Relaxed surfaces of TlHfTe2 (R-3m)

Miller indices refer to the conventional cell with roughly a = 4.0 Å, c = 26.3 Å. A slab's termination, or an adsorbate's site, needn't be the most stable one. Unless it was free, the lattice is the bulk crystal's, which may come from another functional.

A (0001) slab (2 Hf, 4 Te and 2 Tl atoms), relaxed in r2SCAN+rVV10 with the first 3 atoms held:
8
Lattice="3.9323 0 0 -1.9662 3.4055 0 0 0 30.5052" pbc="T T F"
Hf 1.966 1.135 12.078
Te 0 0 13.849
Tl 0 2.27 16.656
Tl 0 0 7.542
Te 0 2.27 10.296
Te 1.966 1.135 19.422
Hf 0 0 21.223
Te 0 2.27 22.956

A (1 0 -1 10) slab (7 Hf, 14 Te and 7 Tl atoms), relaxed in r2SCAN+rVV10 with the first 12 atoms held:
28
Lattice="3.9323 0 0 0 14.5838 0 0 0 29.1605" pbc="T T F"
Te 0 9.288 11.776
Tl 0 0 12.442
Hf 1.966 7.292 12.442
Te 0 5.296 13.109
Te 1.966 11.938 13.914
Tl 1.966 2.651 14.58
Hf 0 9.943 14.58
Te 1.966 7.947 15.247
Te 0 0.005 16.052
Tl 0 5.301 16.718
Hf 1.966 12.593 16.718
Te 0 10.598 17.385
Te 0 3.828 7.494
Te 0 14.522 8.116
Hf 1.966 1.966 8.41
Tl 0 10.885 8.877
Te 1.966 6.689 9.587
Hf 0 4.765 10.277
Tl 1.966 12.843 10.572
Te 1.966 2.7 11.048
Te 1.966 2.601 18.113
Tl 1.966 7.042 18.588
Hf 0 0.536 18.884
Te 1.966 13.196 19.574
Tl 0 9.001 20.283
Hf 1.966 3.335 20.75
Te 0 5.363 21.045
Te 0 1.473 21.666

A (10-17) slab (6 Hf, 12 Te and 6 Tl atoms), relaxed in r2SCAN+rVV10 with the first 8 atoms held:
24
Lattice="3.9323 0 0 -1.9662 12.123 0 0 0 29.4495" pbc="T T F"
Te 0 9.26 12.644
Hf 1.966 7.178 12.948
Te 0 5.096 13.252
Tl 1.966 2.232 14.234
Te 1.966 11.492 15.216
Hf 0 9.41 15.52
Te 1.966 7.328 15.824
Tl 0 4.464 16.806
Te 0 0.841 7.449
Te 0 4.821 7.431
Hf 1.966 2.831 7.982
Tl 0 11.171 9.616
Te 1.966 7.176 10.027
Hf 0 5.161 10.368
Te 1.966 2.986 10.702
Tl 0 0.419 12.089
Te 1.966 1.557 17.731
Hf 1.966 11.531 18.096
Te 0 9.499 18.435
Tl 1.966 5.778 19.007
Hf 1.966 1.744 20.462
Tl 0 7.391 21.032
Te 1.966 11.866 21.026
Te 0 3.691 21.123
